Relaxed point defects in Ge3Si5 (P-3m1)

Each is one defect in a periodic cell, named by the atoms that it adds and removes. Nearby atoms may have rearranged, and its site needn't be the most stable one. Unless it was free, the lattice is the bulk crystal's, which may come from another functional.

One Ge vacancy (Ge41Si70, charge -2), loosely relaxed in r2SCAN+rVV10:
111
Lattice="-7.7614 -6.7215 0 -9.7017 3.3608 0 -1.9403 3.3608 -25.692" pbc="T T T"
Ge -13.378 -1.179 -25.291
Ge -11.6 2.155 -25.282
Ge -7.929 2.166 -25.287
Ge -15.717 2.255 -25.267
Ge -3.796 2.334 -25.28
Ge -9.642 5.728 -25.298
Ge -9.681 -1.122 -23.244
Ge -13.529 -1.15 -22.834
Ge -15.56 2.237 -22.823
Ge -11.621 2.227 -22.826
Ge -7.805 2.223 -22.831
Ge -3.859 2.266 -22.827
Ge -9.672 5.639 -22.835
Ge -11.52 -2.181 -21.981
Ge -7.857 -2.18 -21.961
Ge -9.712 1.009 -21.968
Ge -13.589 1.123 -21.985
Ge -5.816 1.145 -21.983
Ge -11.612 4.49 -21.974
Ge -7.744 4.482 -21.973
Si -11.617 -2.222 -19.565
Si -13.582 1.13 -19.566
Si -9.699 1.115 -19.555
Si -5.818 1.138 -19.564
Si -11.629 4.491 -19.559
Si -7.752 4.491 -19.557
Si -7.769 -2.222 -19.55
Si -17.457 -1.114 -18.783
Si -13.571 -1.122 -18.791
Si -5.821 -1.115 -18.79
Si -11.638 2.237 -18.789
Si -7.765 2.239 -18.786
Si -3.873 2.246 -18.793
Si -9.697 -1.118 -18.743
Si -17.462 -1.125 -16.409
Si -13.58 -1.126 -16.415
Si -9.703 -1.127 -16.384
Si -5.82 -1.124 -16.415
Si -11.643 2.235 -16.413
Si -7.764 2.235 -16.412
Si -3.88 2.235 -16.416
Si -15.518 -2.236 -15.621
Si -11.643 -2.239 -15.615
Si -7.755 -2.236 -15.614
Si -13.58 1.125 -15.624
Si -9.701 1.128 -15.614
Si -5.819 1.126 -15.625
Si -11.64 4.486 -15.623
Si -13.581 1.125 -13.25
Si -5.819 1.125 -13.251
Si -15.52 -2.235 -13.246
Si -11.644 -2.237 -13.244
Si -7.756 -2.236 -13.241
Si -9.7 1.129 -13.243
Si -1.941 1.125 -13.248
Si -17.465 -1.128 -12.456
Si -13.583 -1.123 -12.454
Si -9.705 -1.125 -12.457
Si -5.818 -1.123 -12.453
Si -11.646 2.235 -12.454
Si -7.759 2.234 -12.455
Si -3.884 2.235 -12.454
Si -7.764 -4.487 -10.084
Si -13.581 -1.123 -10.082
Si -9.707 -1.122 -10.084
Si -5.819 -1.122 -10.08
Si -11.647 2.233 -10.081
Si -7.76 2.232 -10.081
Si -3.886 2.237 -10.081
Si -15.517 -2.237 -9.304
Si -11.642 -2.235 -9.285
Si -7.761 -2.23 -9.306
Si -13.583 1.124 -9.28
Si -9.702 1.128 -9.289
Si -5.818 1.126 -9.279
Si -1.945 1.123 -9.3
Si -15.52 -2.243 -6.937
Si -11.65 -2.241 -6.908
Si -7.767 -2.235 -6.939
Si -13.586 1.121 -6.9
Si -9.703 1.118 -6.913
Si -5.821 1.121 -6.899
Si -1.946 1.116 -6.932
Si -7.765 -4.489 -6.202
Si -11.636 -4.492 -6.125
Si -13.597 -1.132 -6.124
Si -9.709 -1.134 -6.14
Si -5.835 -1.135 -6.13
Si -11.641 2.234 -6.132
Si -7.769 2.236 -6.136
Ge -7.751 -4.459 -3.822
Ge -11.619 -4.491 -3.703
Ge -13.63 -1.127 -3.701
Ge -9.702 -1.144 -3.725
Ge -5.864 -1.139 -3.713
Ge -11.632 2.256 -3.712
Ge -7.77 2.27 -3.719
Ge -3.887 -2.217 -2.854
Ge -5.82 1.127 -2.866
Ge -9.64 -5.571 -2.818
Ge -7.788 -2.262 -2.777
Ge -15.583 -2.213 -2.773
Ge -11.67 -2.226 -2.844
Ge -9.691 1.109 -2.847
Ge -9.176 -5.397 -0.364
Ge -11.75 -2.244 -0.386
Ge -3.902 -2.171 -0.401
Ge -9.63 1.074 -0.386
Ge -5.768 1.096 -0.419
Ge -6.375 -5.398 -0.292
Ge -7.861 -2.788 -0.294

One Si vacancy (Ge42Si69, charge -2), loosely relaxed in r2SCAN+rVV10:
111
Lattice="-7.7614 -6.7215 0 -9.7017 3.3608 0 -1.9403 3.3608 -25.692" pbc="T T T"
Ge -11.634 2.248 -25.263
Ge -3.866 2.222 -25.258
Ge -13.555 -1.126 -25.241
Ge -9.639 -1.138 -25.161
Ge -15.579 2.216 -25.225
Ge -7.767 2.257 -25.246
Ge -9.663 5.631 -25.163
Ge -13.468 -1.114 -22.784
Ge -16.038 2.047 -22.777
Ge -3.855 2.178 -22.805
Ge -11.686 2.264 -22.817
Ge -7.828 2.295 -22.786
Ge -9.13 -1.317 -22.678
Ge -17.358 -0.562 -22.675
Ge -11.441 -2.254 -21.962
Ge -9.75 0.999 -21.988
Ge -5.903 1.033 -21.977
Ge -13.783 1.18 -21.988
Ge -11.479 4.557 -21.981
Ge -7.797 4.57 -21.972
Ge -7.794 -2.248 -19.907
Si -11.627 -2.231 -19.552
Si -13.628 1.129 -19.567
Si -9.728 1.105 -19.565
Si -5.837 1.097 -19.561
Si -11.628 4.486 -19.564
Si -7.785 4.478 -19.555
Si -5.887 -1.157 -18.811
Si -17.468 -1.09 -18.795
Si -13.596 -1.131 -18.819
Si -9.676 -1.139 -18.788
Si -11.665 2.233 -18.819
Si -7.779 2.222 -18.812
Si -3.89 2.228 -18.822
Si -17.469 -1.129 -16.433
Si -13.586 -1.133 -16.442
Si -9.705 -1.135 -16.428
Si -5.836 -1.137 -16.445
Si -11.651 2.227 -16.443
Si -7.773 2.229 -16.438
Si -3.886 2.223 -16.444
Si -15.528 -2.24 -15.655
Si -11.644 -2.247 -15.655
Si -13.59 1.118 -15.658
Si -9.708 1.116 -15.652
Si -5.828 1.115 -15.66
Si -11.643 4.478 -15.656
Si -7.766 -2.245 -15.64
Si -15.521 -2.24 -13.281
Si -11.645 -2.24 -13.284
Si -7.761 -2.241 -13.274
Si -13.585 1.119 -13.286
Si -9.705 1.124 -13.28
Si -5.822 1.122 -13.286
Si -1.944 1.122 -13.285
Si -17.467 -1.132 -12.492
Si -13.585 -1.129 -12.492
Si -9.706 -1.129 -12.494
Si -5.823 -1.127 -12.492
Si -11.65 2.232 -12.494
Si -7.764 2.23 -12.492
Si -3.885 2.232 -12.494
Si -7.762 -4.487 -10.119
Si -13.581 -1.127 -10.118
Si -9.703 -1.125 -10.122
Si -5.82 -1.125 -10.12
Si -11.644 2.234 -10.122
Si -7.762 2.234 -10.118
Si -3.88 2.234 -10.122
Si -15.521 -2.235 -9.331
Si -11.637 -2.237 -9.33
Si -7.76 -2.233 -9.332
Si -13.58 1.125 -9.33
Si -9.703 1.125 -9.33
Si -5.816 1.126 -9.331
Si -1.939 1.123 -9.33
Si -15.52 -2.239 -6.959
Si -11.636 -2.241 -6.958
Si -7.762 -2.236 -6.96
Si -13.579 1.122 -6.957
Si -9.704 1.12 -6.957
Si -5.815 1.12 -6.959
Si -1.94 1.12 -6.959
Si -11.639 -4.489 -6.174
Si -7.766 -4.488 -6.191
Si -13.577 -1.128 -6.187
Si -9.704 -1.129 -6.168
Si -5.822 -1.131 -6.179
Si -11.642 2.233 -6.17
Si -7.761 2.226 -6.194
Ge -11.63 -4.48 -3.758
Ge -7.765 -4.476 -3.786
Ge -13.573 -1.114 -3.782
Ge -5.821 -1.119 -3.767
Ge -11.639 2.244 -3.751
Ge -7.755 2.23 -3.789
Ge -9.704 -1.12 -3.747
Ge -9.682 -5.584 -2.856
Ge -15.517 -2.23 -2.943
Ge -11.646 -2.226 -2.861
Ge -7.753 -2.23 -2.874
Ge -3.88 -2.228 -2.874
Ge -9.687 1.141 -2.87
Ge -5.809 1.138 -2.881
Ge -15.533 -2.258 -0.52
Ge -9.652 -5.585 -0.392
Ge -7.749 -2.265 -0.415
Ge -11.655 -2.222 -0.399
Ge -3.886 -2.25 -0.414
Ge -5.819 1.148 -0.426
Ge -9.643 1.153 -0.412

One interstitial Ge atom (Ge43Si70, charge +2), relaxed in r2SCAN+rVV10:
113
Lattice="-7.7614 -6.7215 0 -9.7017 3.3608 0 -1.9403 3.3608 -25.692" pbc="T T T"
Ge -9.695 -1.014 -25.289
Ge -3.975 2.203 -25.284
Ge -9.604 5.531 -25.291
Ge -13.573 -1.092 -25.237
Ge -15.507 2.217 -25.235
Ge -11.664 2.233 -25.238
Ge -7.744 2.237 -25.239
Ge -9.682 -3.377 -24.006
Ge -13.576 -1.098 -22.798
Ge -9.699 -1.014 -22.754
Ge -15.514 2.209 -22.795
Ge -11.675 2.226 -22.801
Ge -7.749 2.229 -22.795
Ge -3.983 2.192 -22.751
Ge -9.604 5.518 -22.743
Ge -11.65 -2.207 -21.889
Ge -7.744 -2.238 -21.886
Ge -13.586 1.125 -21.87
Ge -9.712 1.234 -21.851
Ge -11.643 4.462 -21.894
Ge -5.887 1.064 -21.833
Ge -7.655 4.434 -21.837
Si -11.632 -2.234 -19.474
Si -7.757 -2.235 -19.472
Si -13.577 1.129 -19.471
Si -9.696 1.141 -19.452
Si -11.638 4.493 -19.475
Si -5.821 1.123 -19.441
Si -7.744 4.485 -19.444
Si -17.46 -1.123 -18.718
Si -13.571 -1.117 -18.708
Si -9.698 -1.12 -18.721
Si -5.817 -1.13 -18.708
Si -11.646 2.242 -18.709
Si -7.758 2.24 -18.686
Si -3.876 2.241 -18.714
Si -17.467 -1.128 -16.349
Si -13.58 -1.126 -16.342
Si -9.705 -1.126 -16.35
Si -5.828 -1.131 -16.34
Si -11.65 2.238 -16.343
Si -7.767 2.235 -16.327
Si -3.883 2.235 -16.345
Si -15.523 -2.232 -15.575
Si -11.641 -2.237 -15.576
Si -7.766 -2.239 -15.578
Si -13.585 1.124 -15.574
Si -9.708 1.123 -15.575
Si -5.821 1.122 -15.575
Si -11.643 4.486 -15.577
Si -15.525 -2.234 -13.21
Si -11.645 -2.237 -13.21
Si -7.767 -2.237 -13.211
Si -13.587 1.126 -13.208
Si -9.709 1.124 -13.21
Si -5.823 1.123 -13.209
Si -1.942 1.126 -13.212
Si -17.469 -1.126 -12.442
Si -13.587 -1.126 -12.441
Si -9.709 -1.126 -12.442
Si -5.829 -1.127 -12.439
Si -11.649 2.237 -12.441
Si -7.768 2.235 -12.445
Si -3.885 2.234 -12.442
Si -7.768 -4.485 -10.077
Si -13.588 -1.125 -10.075
Si -9.708 -1.123 -10.077
Si -5.828 -1.125 -10.073
Si -11.648 2.238 -10.075
Si -7.767 2.238 -10.079
Si -3.885 2.237 -10.077
Si -15.528 -2.234 -9.309
Si -11.645 -2.234 -9.31
Si -7.768 -2.236 -9.309
Si -13.585 1.126 -9.308
Si -9.704 1.129 -9.31
Si -5.824 1.129 -9.31
Si -1.943 1.127 -9.308
Si -15.533 -2.24 -6.942
Si -11.65 -2.238 -6.945
Si -7.773 -2.238 -6.944
Si -13.589 1.119 -6.942
Si -9.707 1.123 -6.944
Si -5.827 1.126 -6.944
Si -1.944 1.122 -6.942
Si -11.646 -4.489 -6.189
Si -7.769 -4.486 -6.179
Si -13.595 -1.134 -6.188
Si -9.715 -1.124 -6.187
Si -5.833 -1.128 -6.2
Si -11.65 2.233 -6.186
Si -7.77 2.232 -6.18
Ge -11.634 -4.472 -3.783
Ge -7.763 -4.477 -3.769
Ge -13.584 -1.131 -3.783
Ge -9.715 -1.114 -3.781
Ge -5.821 -1.117 -3.801
Ge -11.64 2.245 -3.778
Ge -7.763 2.241 -3.77
Ge -9.695 -5.587 -2.904
Ge -15.522 -2.227 -2.906
Ge -11.641 -2.226 -2.903
Ge -7.759 -2.211 -2.93
Ge -3.88 -2.233 -2.939
Ge -9.699 1.139 -2.901
Ge -5.805 1.132 -2.932
Ge -3.941 -2.288 -0.502
Ge -15.497 -2.228 -0.451
Ge -11.638 -2.227 -0.462
Ge -7.762 -2.125 -0.489
Ge -5.716 1.083 -0.496
Ge -9.707 -5.561 -0.45
Ge -9.699 1.111 -0.442

One interstitial Ge atom (Ge43Si70, charge +1, atomic moments summing to 0.5 μB), relaxed in r2SCAN+rVV10:
113
Lattice="-7.7614 -6.7215 0 -9.7017 3.3608 0 -1.9403 3.3608 -25.692" pbc="T T T"
Ge -9.697 -1.021 -25.275
Ge -4.002 2.199 -25.274
Ge -9.616 5.517 -25.279
Ge -13.585 -1.106 -25.242
Ge -15.517 2.213 -25.234
Ge -11.68 2.229 -25.242
Ge -7.758 2.225 -25.245
Ge -9.686 -3.371 -23.965
Ge -13.581 -1.11 -22.799
Ge -15.513 2.207 -22.79
Ge -11.679 2.222 -22.804
Ge -7.746 2.218 -22.799
Ge -3.985 2.205 -22.766
Ge -9.689 -1.017 -22.74
Ge -9.603 5.514 -22.747
Ge -7.737 -2.252 -21.881
Ge -11.651 -2.208 -21.891
Ge -13.586 1.116 -21.878
Ge -9.714 1.239 -21.854
Ge -11.652 4.463 -21.904
Ge -5.875 1.066 -21.837
Ge -7.662 4.421 -21.838
Si -11.625 -2.223 -19.474
Si -7.748 -2.224 -19.466
Si -13.571 1.133 -19.476
Si -9.693 1.151 -19.455
Si -11.627 4.503 -19.482
Si -5.82 1.128 -19.44
Si -7.735 4.488 -19.445
Si -17.446 -1.112 -18.722
Si -13.562 -1.108 -18.707
Si -9.687 -1.108 -18.719
Si -5.807 -1.121 -18.703
Si -7.752 2.246 -18.687
Si -3.869 2.248 -18.724
Si -11.639 2.254 -18.714
Si -17.458 -1.12 -16.356
Si -9.699 -1.12 -16.352
Si -11.644 2.244 -16.35
Si -3.876 2.241 -16.356
Si -13.574 -1.121 -16.342
Si -5.817 -1.127 -16.342
Si -7.761 2.239 -16.33
Si -15.519 -2.229 -15.579
Si -11.636 -2.233 -15.579
Si -7.76 -2.233 -15.581
Si -13.575 1.125 -15.576
Si -9.705 1.128 -15.58
Si -5.815 1.127 -15.581
Si -11.638 4.493 -15.585
Si -15.524 -2.232 -13.215
Si -11.643 -2.235 -13.214
Si -7.764 -2.234 -13.216
Si -13.584 1.126 -13.212
Si -9.705 1.126 -13.216
Si -5.819 1.125 -13.215
Si -1.94 1.128 -13.22
Si -17.468 -1.124 -12.445
Si -13.587 -1.125 -12.443
Si -9.706 -1.124 -12.444
Si -5.826 -1.124 -12.441
Si -11.646 2.239 -12.443
Si -7.765 2.236 -12.448
Si -3.881 2.236 -12.444
Si -7.768 -4.486 -10.081
Si -13.59 -1.125 -10.078
Si -9.708 -1.122 -10.081
Si -5.828 -1.124 -10.075
Si -11.648 2.236 -10.078
Si -7.767 2.237 -10.082
Si -3.884 2.236 -10.079
Si -15.529 -2.235 -9.308
Si -11.645 -2.234 -9.313
Si -7.769 -2.236 -9.31
Si -13.585 1.125 -9.307
Si -9.704 1.129 -9.307
Si -5.824 1.13 -9.31
Si -1.942 1.126 -9.307
Si -11.647 -2.239 -6.95
Si -15.536 -2.243 -6.943
Si -7.777 -2.241 -6.946
Si -13.591 1.118 -6.941
Si -9.709 1.124 -6.941
Si -5.828 1.128 -6.944
Si -1.944 1.12 -6.942
Si -11.644 -4.487 -6.193
Si -7.771 -4.489 -6.174
Si -13.595 -1.139 -6.194
Si -9.716 -1.125 -6.184
Si -5.837 -1.126 -6.207
Si -11.653 2.232 -6.178
Si -7.772 2.231 -6.172
Ge -11.629 -4.473 -3.788
Ge -7.763 -4.481 -3.761
Ge -13.586 -1.137 -3.791
Ge -9.715 -1.113 -3.776
Ge -5.826 -1.117 -3.811
Ge -11.649 2.24 -3.766
Ge -7.764 2.241 -3.76
Ge -9.698 -5.589 -2.89
Ge -15.52 -2.226 -2.889
Ge -11.642 -2.226 -2.903
Ge -7.759 -2.211 -2.924
Ge -3.897 -2.243 -2.941
Ge -9.704 1.139 -2.884
Ge -5.798 1.13 -2.937
Ge -3.957 -2.297 -0.512
Ge -11.653 -2.237 -0.459
Ge -7.778 -2.136 -0.482
Ge -5.73 1.074 -0.502
Ge -9.706 -5.569 -0.432
Ge -15.506 -2.244 -0.43
Ge -9.72 1.115 -0.422

One interstitial Si atom (Ge42Si71, charge +2), relaxed in r2SCAN+rVV10:
113
Lattice="-7.7614 -6.7215 0 -9.7017 3.3608 0 -1.9403 3.3608 -25.692" pbc="T T T"
Ge -13.583 -1.128 -25.263
Ge -9.703 -1.122 -25.263
Ge -15.523 2.238 -25.263
Ge -11.64 2.231 -25.262
Ge -7.756 2.234 -25.265
Ge -3.876 2.235 -25.264
Ge -9.703 5.597 -25.261
Ge -13.587 -1.135 -22.817
Ge -9.705 -1.131 -22.817
Ge -15.526 2.231 -22.816
Ge -11.639 2.228 -22.816
Ge -7.76 2.228 -22.817
Ge -3.875 2.227 -22.819
Ge -9.706 5.59 -22.816
Ge -11.641 -2.242 -21.944
Ge -7.762 -2.241 -21.942
Ge -13.578 1.119 -21.949
Ge -9.695 1.116 -21.939
Ge -5.815 1.124 -21.946
Ge -11.639 4.477 -21.939
Ge -7.764 4.481 -21.941
Si -11.64 -2.229 -19.536
Si -7.754 -2.232 -19.535
Si -13.575 1.13 -19.546
Si -9.691 1.13 -19.53
Si -5.816 1.134 -19.537
Si -11.637 4.488 -19.533
Si -7.761 4.485 -19.534
Si -17.464 -1.119 -18.777
Si -13.586 -1.116 -18.782
Si -9.698 -1.128 -18.771
Si -5.811 -1.115 -18.783
Si -11.638 2.235 -18.774
Si -7.756 2.241 -18.767
Si -3.875 2.245 -18.78
Si -17.451 -1.151 -16.404
Si -13.648 -1.091 -16.423
Si -9.704 -1.119 -16.393
Si -5.781 -1.094 -16.427
Si -11.64 2.171 -16.41
Si -7.762 2.229 -16.406
Si -3.905 2.231 -16.408
Si -15.529 -2.263 -15.596
Si -11.701 -2.214 -15.628
Si -7.707 -2.232 -15.618
Si -13.595 1.124 -15.599
Si -9.691 1.123 -15.595
Si -5.833 1.131 -15.599
Si -11.646 4.439 -15.623
Si -9.718 -3.323 -14.464
Si -15.524 -2.26 -13.24
Si -11.686 -2.217 -13.213
Si -7.715 -2.237 -13.218
Si -13.592 1.125 -13.241
Si -9.69 1.126 -13.242
Si -5.833 1.129 -13.239
Si -1.944 1.085 -13.216
Si -17.451 -1.153 -12.434
Si -13.637 -1.094 -12.42
Si -9.701 -1.116 -12.447
Si -5.784 -1.1 -12.417
Si -11.641 2.177 -12.434
Si -7.761 2.231 -12.434
Si -3.905 2.229 -12.432
Si -7.765 -4.485 -10.063
Si -13.587 -1.121 -10.061
Si -9.703 -1.13 -10.069
Si -5.819 -1.12 -10.06
Si -11.643 2.234 -10.069
Si -7.76 2.236 -10.073
Si -3.878 2.239 -10.062
Si -15.523 -2.239 -9.297
Si -11.642 -2.234 -9.297
Si -7.759 -2.236 -9.297
Si -13.581 1.127 -9.29
Si -9.697 1.128 -9.301
Si -5.82 1.13 -9.295
Si -1.938 1.124 -9.297
Si -15.526 -2.24 -6.927
Si -11.644 -2.239 -6.928
Si -7.762 -2.242 -6.928
Si -13.583 1.119 -6.923
Si -9.701 1.117 -6.93
Si -5.819 1.124 -6.925
Si -1.941 1.118 -6.928
Si -11.642 -4.489 -6.167
Si -7.764 -4.49 -6.166
Si -13.588 -1.131 -6.164
Si -9.704 -1.131 -6.168
Si -5.825 -1.128 -6.166
Si -11.643 2.229 -6.169
Si -7.764 2.231 -6.166
Ge -11.64 -4.481 -3.76
Ge -7.76 -4.48 -3.759
Ge -13.584 -1.122 -3.756
Ge -9.703 -1.122 -3.762
Ge -5.821 -1.119 -3.758
Ge -11.638 2.242 -3.763
Ge -7.762 2.241 -3.757
Ge -9.697 -5.59 -2.886
Ge -15.521 -2.23 -2.88
Ge -11.639 -2.23 -2.884
Ge -7.758 -2.228 -2.885
Ge -3.874 -2.228 -2.889
Ge -9.698 1.129 -2.885
Ge -5.818 1.132 -2.885
Ge -9.698 -5.596 -0.44
Ge -15.522 -2.235 -0.434
Ge -11.64 -2.237 -0.437
Ge -7.754 -2.232 -0.439
Ge -3.872 -2.236 -0.443
Ge -9.696 1.12 -0.439
Ge -5.82 1.125 -0.438

One interstitial Si atom (Ge42Si71, charge +1, atomic moments summing to 0.3 μB), relaxed in r2SCAN+rVV10:
113
Lattice="-7.7614 -6.7215 0 -9.7017 3.3608 0 -1.9403 3.3608 -25.692" pbc="T T T"
Ge -13.581 -1.129 -25.264
Ge -9.703 -1.125 -25.263
Ge -15.525 2.235 -25.259
Ge -11.641 2.23 -25.262
Ge -7.76 2.233 -25.263
Ge -3.878 2.232 -25.266
Ge -9.703 5.595 -25.262
Ge -13.586 -1.138 -22.814
Ge -9.704 -1.137 -22.813
Ge -15.527 2.23 -22.809
Ge -11.636 2.225 -22.813
Ge -7.764 2.227 -22.813
Ge -3.881 2.228 -22.817
Ge -9.707 5.589 -22.813
Ge -13.577 1.12 -21.95
Ge -11.64 -2.241 -21.937
Ge -7.76 -2.24 -21.934
Ge -9.693 1.114 -21.934
Ge -5.816 1.126 -21.941
Ge -11.64 4.48 -21.939
Ge -7.764 4.482 -21.941
Si -11.641 -2.231 -19.525
Si -7.749 -2.228 -19.524
Si -13.572 1.132 -19.546
Si -9.689 1.127 -19.523
Si -5.813 1.137 -19.533
Si -11.635 4.49 -19.529
Si -7.76 4.487 -19.532
Si -17.462 -1.118 -18.765
Si -13.589 -1.113 -18.778
Si -9.698 -1.132 -18.756
Si -5.804 -1.111 -18.779
Si -11.635 2.237 -18.771
Si -7.755 2.242 -18.761
Si -3.872 2.243 -18.765
Si -17.458 -1.147 -16.39
Si -13.647 -1.075 -16.417
Si -9.704 -1.137 -16.373
Si -5.783 -1.084 -16.424
Si -11.633 2.162 -16.407
Si -7.766 2.236 -16.399
Si -3.907 2.23 -16.39
Si -15.531 -2.255 -15.598
Si -11.717 -2.226 -15.622
Si -7.701 -2.238 -15.606
Si -13.598 1.145 -15.601
Si -9.688 1.116 -15.594
Si -5.838 1.136 -15.602
Si -11.651 4.423 -15.625
Si -9.742 -3.354 -14.464
Si -15.525 -2.252 -13.241
Si -11.701 -2.23 -13.222
Si -7.708 -2.241 -13.232
Si -13.595 1.143 -13.241
Si -9.687 1.118 -13.241
Si -5.836 1.133 -13.24
Si -1.945 1.072 -13.219
Si -9.7 -1.135 -12.466
Si -3.905 2.228 -12.45
Si -17.455 -1.146 -12.449
Si -13.637 -1.08 -12.429
Si -5.786 -1.089 -12.421
Si -11.634 2.172 -12.438
Si -7.763 2.236 -12.442
Si -7.763 -4.484 -10.077
Si -13.59 -1.118 -10.067
Si -9.701 -1.134 -10.085
Si -5.811 -1.115 -10.065
Si -11.641 2.234 -10.072
Si -7.759 2.238 -10.079
Si -3.877 2.238 -10.077
Si -15.523 -2.237 -9.299
Si -11.643 -2.235 -9.308
Si -7.753 -2.233 -9.308
Si -13.579 1.127 -9.29
Si -9.695 1.125 -9.308
Si -5.818 1.132 -9.299
Si -1.937 1.125 -9.303
Si -15.527 -2.242 -6.929
Si -11.644 -2.24 -6.936
Si -7.763 -2.241 -6.936
Si -13.582 1.118 -6.924
Si -9.701 1.116 -6.936
Si -5.819 1.124 -6.929
Si -1.941 1.119 -6.933
Si -11.643 -4.49 -6.167
Si -7.765 -4.49 -6.167
Si -13.587 -1.134 -6.166
Si -9.705 -1.132 -6.17
Si -5.825 -1.128 -6.169
Si -11.642 2.229 -6.169
Si -7.765 2.229 -6.166
Ge -11.638 -4.481 -3.758
Ge -7.761 -4.479 -3.759
Ge -13.582 -1.123 -3.757
Ge -9.702 -1.122 -3.76
Ge -5.82 -1.119 -3.759
Ge -11.639 2.239 -3.76
Ge -7.761 2.241 -3.756
Ge -9.693 -5.589 -2.887
Ge -15.519 -2.226 -2.883
Ge -11.636 -2.227 -2.884
Ge -7.756 -2.225 -2.886
Ge -3.874 -2.227 -2.888
Ge -9.695 1.132 -2.886
Ge -5.813 1.135 -2.885
Ge -9.695 -5.595 -0.437
Ge -15.519 -2.232 -0.433
Ge -11.639 -2.233 -0.433
Ge -7.755 -2.231 -0.436
Ge -3.875 -2.234 -0.438
Ge -9.694 1.124 -0.436
Ge -5.817 1.128 -0.434
